Relaxed structures: I4/mmm In(101) on I4/mmm ZrH2(101)

10 cells of In(101) on 10 of ZrH2(101), with [31-3] along [1-2-1]; the film is strained by +4.4% and −0.2% in the plane and −3.3% along its normal. The learned potential PET-MAD placed the film on the substrate, for up to three pairs of terminations. DFT then relaxed up to 6 Å on each side of the interface, with the rest of the substrate held and the rest of the film rigid, and the same atoms of each slab alone.

The interface (H80In50Zr40), relaxed in r2SCAN+rVV10:
170
Lattice="-1.1168 8.9458 0 -11.4724 2.9819 0 0 0 35.84" pbc="T T F"
H -5.73 1.489 6.833
H -2.4 1.489 6.833
H -10.542 4.471 6.833
H -7.212 4.471 6.833
H -3.882 4.471 6.833
H -12.025 7.452 6.833
H -8.694 7.452 6.833
H -5.364 7.452 6.833
H -2.034 7.452 6.833
H -10.177 10.434 6.833
Zr -7.363 2.496 7.697
Zr -4.033 2.496 7.697
Zr -0.703 2.496 7.697
Zr -8.846 5.478 7.697
Zr -5.516 5.478 7.697
Zr -2.186 5.478 7.697
Zr -10.328 8.46 7.697
Zr -6.998 8.46 7.697
Zr -3.668 8.46 7.697
Zr -11.81 11.442 7.697
H -0.901 0.552 8.357
H -9.043 3.534 8.357
H -5.713 3.534 8.357
H -2.383 3.534 8.357
H -10.525 6.516 8.357
H -7.195 6.516 8.357
H -3.865 6.516 8.357
H -12.008 9.498 8.357
H -8.678 9.498 8.357
H -5.348 9.498 8.357
H -7.589 2.634 9.726
H -4.259 2.634 9.726
H -0.929 2.634 9.726
H -9.072 5.616 9.726
H -5.742 5.616 9.726
H -2.412 5.616 9.726
H -10.554 8.598 9.726
H -7.224 8.598 9.726
H -3.894 8.598 9.726
H -12.036 11.58 9.726
Zr -1.12 0.69 10.483
Zr -9.262 3.672 10.483
Zr -5.932 3.672 10.483
Zr -2.602 3.672 10.483
Zr -10.744 6.654 10.483
Zr -7.414 6.654 10.483
Zr -4.084 6.654 10.483
Zr -12.227 9.636 10.483
Zr -8.897 9.636 10.483
Zr -5.567 9.636 10.483
H -6.114 1.721 11.165
H -2.784 1.721 11.165
H -10.926 4.703 11.165
H -7.596 4.703 11.165
H -4.266 4.703 11.165
H -0.936 4.703 11.165
H -9.078 7.685 11.165
H -5.748 7.685 11.165
H -2.418 7.685 11.165
H -10.56 10.667 11.165
H -1.295 0.812 12.548
H -2.779 3.795 12.55
H -4.261 6.774 12.55
H -0.926 6.776 12.55
H -5.744 9.752 12.549
H -9.434 3.789 12.551
H -6.107 3.788 12.552
H -10.919 6.774 12.55
H -7.591 6.768 12.551
H -9.07 9.751 12.551
Zr -6.3 1.846 13.246
Zr -2.975 1.854 13.235
Zr -11.111 4.834 13.239
Zr -7.779 4.828 13.249
Zr -4.455 4.835 13.243
Zr -1.123 4.837 13.24
Zr -9.264 7.811 13.246
Zr -5.939 7.811 13.243
Zr -2.605 7.817 13.237
Zr -10.741 10.794 13.244
H -1.281 2.871 13.95
H -4.246 8.833 13.948
H -7.938 2.864 13.97
H -4.613 2.869 13.958
H -9.421 5.848 13.963
H -6.094 5.849 13.969
H -2.764 5.854 13.96
H -10.904 8.831 13.966
H -7.576 8.828 13.966
H -12.384 11.814 13.953
H -6.351 1.898 15.303
H -3.03 1.91 15.287
H -11.173 4.891 15.293
H -7.837 4.882 15.311
H -4.51 4.894 15.305
H -1.183 4.898 15.298
H -9.323 7.862 15.303
H -5.992 7.863 15.297
H -2.656 7.878 15.291
H -10.792 10.852 15.304
Zr -11.323 2.944 16.066
Zr -7.982 2.927 16.088
Zr -4.668 2.936 16.074
Zr -1.357 2.945 16.063
Zr -9.496 5.908 16.078
Zr -6.157 5.914 16.089
Zr -2.826 5.936 16.075
Zr -10.966 8.902 16.077
Zr -7.635 8.884 16.082
Zr -4.308 8.903 16.056
H -1.497 0.973 16.5
H -9.629 3.943 16.544
H -2.984 3.966 16.536
H -11.129 6.934 16.532
H -4.468 6.94 16.543
H -1.129 6.941 16.535
H -5.944 9.913 16.518
H -6.301 3.951 16.567
H -7.801 6.92 16.552
H -9.268 9.908 16.55
In -3.093 1.932 18.592
In -6.359 1.971 18.63
In -11.277 4.895 18.606
In -1.27 4.888 18.618
In -9.356 7.838 18.624
In -6.036 7.92 18.625
In -2.729 7.949 18.601
In -10.854 10.911 18.638
In -7.918 4.898 18.685
In -4.574 4.947 18.665
In -10.926 8.795 21.157
In -9.128 3.205 21.336
In -5.948 4.024 21.3
In -2.664 4.825 21.322
In -8.334 6.556 21.317
In -11.502 5.543 21.443
In -5.103 7.276 21.373
In -1.938 8.152 21.418
In -7.621 9.704 21.353
In -3.267 1.649 21.478
In -1.594 1.275 23.989
In -7.33 2.766 23.989
In -4.112 3.661 23.989
In -0.894 4.556 23.989
In -9.848 5.152 23.989
In -6.63 6.046 23.989
In -3.411 6.941 23.989
In -9.148 8.432 23.989
In -5.929 9.327 23.989
In -11.666 10.818 23.989
In -5.414 2.256 26.536
In -2.196 3.151 26.536
In -11.15 3.747 26.536
In -7.932 4.642 26.536
In -4.713 5.536 26.536
In -1.495 6.431 26.536
In -10.45 7.027 26.536
In -7.231 7.922 26.536
In -4.013 8.816 26.536
In -9.749 10.307 26.536
In -3.51 1.724 29.184
In -9.246 3.215 29.184
In -6.028 4.11 29.184
In -2.809 5.004 29.184
In -11.764 5.601 29.184
In -8.546 6.495 29.184
In -5.327 7.39 29.184
In -2.109 8.284 29.184
In -11.063 8.881 29.184
In -7.845 9.775 29.184

The strained slab of I4/mmm In(101) alone (In50), relaxed in r2SCAN+rVV10:
50
Lattice="-1.1168 8.9458 0 -11.4724 2.9819 0 0 0 24" pbc="T T F"
In -5.219 2.176 6.786
In -2 3.071 6.786
In -10.955 3.667 6.786
In -7.736 4.562 6.786
In -4.518 5.456 6.786
In -1.3 6.351 6.786
In -10.254 6.947 6.786
In -7.036 7.842 6.786
In -3.818 8.736 6.786
In -9.554 10.227 6.786
In -3.235 1.559 9.445
In -8.971 3.05 9.445
In -5.753 3.945 9.445
In -2.534 4.84 9.445
In -11.489 5.436 9.445
In -8.271 6.33 9.445
In -5.052 7.225 9.445
In -1.834 8.12 9.445
In -10.788 8.716 9.445
In -7.57 9.611 9.445
In -1.378 1.142 11.994
In -7.114 2.633 11.994
In -3.896 3.527 11.994
In -0.677 4.422 11.994
In -9.632 5.018 11.994
In -6.414 5.913 11.994
In -3.195 6.807 11.994
In -8.931 8.298 11.994
In -5.713 9.193 11.994
In -11.449 10.684 11.994
In -5.198 2.122 14.541
In -1.979 3.017 14.541
In -10.934 3.613 14.541
In -7.715 4.508 14.541
In -4.497 5.402 14.541
In -1.279 6.297 14.541
In -10.233 6.893 14.541
In -7.015 7.788 14.541
In -3.797 8.683 14.541
In -9.533 10.174 14.541
In -3.294 1.591 17.188
In -9.03 3.082 17.188
In -5.811 3.976 17.188
In -2.593 4.871 17.188
In -11.548 5.467 17.188
In -8.329 6.362 17.188
In -5.111 7.256 17.188
In -1.893 8.151 17.188
In -10.847 8.747 17.188
In -7.629 9.642 17.188
